Relaxed surfaces of LiAsTeO6 (P-31c)

Miller indices refer to the conventional cell with roughly a = 4.9 Å, c = 9.3 Å. A slab's termination, or an adsorbate's site, needn't be the most stable one. Unless it was free, the lattice is the bulk crystal's, which may come from another functional.

A (0001) slab (8 As, 8 Li, 48 O and 8 Te atoms), relaxed in r2SCAN+rVV10:
72
Lattice="4.9444 0 0 0 8.5639 0 0 0 32.8207" pbc="T T F"
Li 0.005 0.002 7.772
O 4.069 1.593 8.404
O 1.489 2.679 8.391
O 4.331 4.214 8.393
O 1.586 5.949 8.374
O 3.979 7.019 8.39
O 1.831 8.523 8.389
As 0.012 2.867 9.432
Te 0.007 5.691 9.432
As 2.458 7.125 9.44
Te 2.463 1.445 9.472
O 0.838 1.586 10.503
O 3.436 2.757 10.484
O 0.686 4.223 10.494
O 3.321 5.873 10.465
O 0.94 7.036 10.485
O 3.132 8.498 10.474
Li 2.458 4.295 11.754
Li 0.013 8.554 11.786
O 1.811 0.059 13.048
O 3.987 1.538 13.049
O 1.619 2.684 13.049
O 4.284 4.342 13.048
O 1.517 5.822 13.048
O 4.09 6.966 13.047
As 2.472 1.428 14.09
Te 0 2.855 14.088
As 0.001 5.709 14.088
Te 2.473 7.136 14.089
O 3.134 0.059 15.13
O 0.956 1.538 15.129
O 3.327 2.685 15.13
O 0.663 4.341 15.129
O 3.43 5.82 15.129
O 0.854 6.966 15.129
Li 0.001 0.002 16.412
Li 2.471 4.28 16.408
O 4.09 1.597 17.691
O 1.516 2.744 17.691
O 4.283 4.223 17.691
O 1.618 5.88 17.692
O 3.987 7.026 17.691
O 1.809 8.505 17.692
Te 2.472 1.427 18.733
As 0 2.854 18.731
Te 4.944 5.709 18.731
As 2.471 7.137 18.732
O 0.853 1.598 19.771
O 3.429 2.744 19.772
O 0.661 4.223 19.772
O 3.326 5.88 19.773
O 0.955 7.024 19.773
O 3.133 8.504 19.772
Li 2.459 4.292 21.034
Li 0.014 8.551 21.066
O 1.786 0.059 22.327
O 3.98 1.525 22.336
O 1.634 2.696 22.317
O 4.284 4.347 22.347
O 1.532 5.81 22.336
O 4.095 6.973 22.356
Te 0.009 2.837 23.349
As 2.461 1.415 23.388
As 0.014 5.721 23.38
Te 2.465 7.154 23.388
O 3.085 0.068 24.427
O 0.983 1.603 24.43
O 3.347 2.689 24.416
O 0.641 4.323 24.432
O 3.438 5.827 24.431
O 0.886 6.897 24.446
Li 2.467 4.28 25.049

A (0001) slab (12 As, 12 Li, 72 O and 12 Te atoms), relaxed in r2SCAN+rVV10 with the first 38 atoms held:
108
Lattice="4.9444 0 0 0 8.5639 0 0 0 42.101" pbc="T T F"
Li 0 0 16.41
Li 2.472 4.282 16.41
O 4.09 1.597 17.69
O 1.516 2.744 17.69
O 4.283 4.223 17.69
O 1.618 5.879 17.69
O 3.988 7.026 17.69
O 1.81 8.505 17.69
Te 2.472 1.427 18.73
As 0 2.855 18.73
Te 0 5.709 18.73
As 2.472 7.137 18.73
O 0.854 1.597 19.771
O 3.429 2.744 19.771
O 0.662 4.223 19.771
O 3.326 5.879 19.771
O 0.956 7.026 19.771
O 3.134 8.505 19.771
Li 0 0 21.051
Li 2.472 4.282 21.051
O 1.81 0.059 22.33
O 3.988 1.538 22.33
O 1.618 2.685 22.33
O 4.283 4.341 22.33
O 1.516 5.82 22.33
O 4.09 6.966 22.33
As 2.472 1.427 23.371
Te 0 2.855 23.371
As 0 5.709 23.371
Te 2.472 7.137 23.371
O 3.134 0.059 24.411
O 0.956 1.538 24.411
O 3.326 2.685 24.411
O 0.662 4.341 24.411
O 3.429 5.82 24.411
O 0.854 6.966 24.411
Li 0 0 25.691
Li 2.472 4.282 25.691
Li 0.005 0.002 7.772
O 4.069 1.593 8.404
O 1.489 2.679 8.391
O 4.331 4.214 8.393
O 1.586 5.949 8.374
O 3.979 7.019 8.39
O 1.831 8.523 8.389
As 0.012 2.867 9.432
Te 0.007 5.691 9.432
As 2.458 7.125 9.44
Te 2.463 1.445 9.472
O 0.838 1.586 10.503
O 3.436 2.757 10.484
O 0.686 4.223 10.494
O 3.321 5.873 10.465
O 0.94 7.036 10.485
O 3.132 8.498 10.474
Li 2.458 4.295 11.754
Li 0.013 8.554 11.786
O 1.811 0.059 13.048
O 3.987 1.538 13.049
O 1.619 2.684 13.049
O 4.284 4.342 13.048
O 1.517 5.822 13.048
O 4.09 6.966 13.047
As 2.472 1.428 14.09
Te 0 2.855 14.088
As 0.001 5.709 14.088
Te 2.473 7.136 14.089
O 3.134 0.059 15.13
O 0.956 1.538 15.129
O 3.327 2.685 15.13
O 0.663 4.341 15.129
O 3.43 5.82 15.129
O 0.854 6.966 15.129
O 4.09 1.597 26.971
O 1.516 2.744 26.972
O 4.283 4.223 26.971
O 1.618 5.88 26.972
O 3.987 7.026 26.972
O 1.809 8.505 26.972
Te 2.472 1.427 28.013
As 0 2.854 28.011
Te 4.944 5.709 28.012
As 2.471 7.137 28.013
O 0.853 1.598 29.052
O 3.429 2.744 29.052
O 0.661 4.223 29.053
O 3.326 5.88 29.054
O 0.955 7.024 29.053
O 3.133 8.504 29.053
Li 2.459 4.292 30.315
Li 0.014 8.551 30.347
O 1.786 0.059 31.607
O 3.98 1.525 31.617
O 1.634 2.696 31.598
O 4.284 4.347 31.627
O 1.532 5.81 31.616
O 4.095 6.973 31.636
Te 0.009 2.837 32.629
As 2.461 1.415 32.669
As 0.014 5.721 32.661
Te 2.465 7.154 32.669
O 3.085 0.068 33.708
O 0.983 1.603 33.71
O 3.347 2.689 33.697
O 0.641 4.323 33.712
O 3.438 5.827 33.711
O 0.886 6.897 33.727
Li 2.467 4.28 34.329
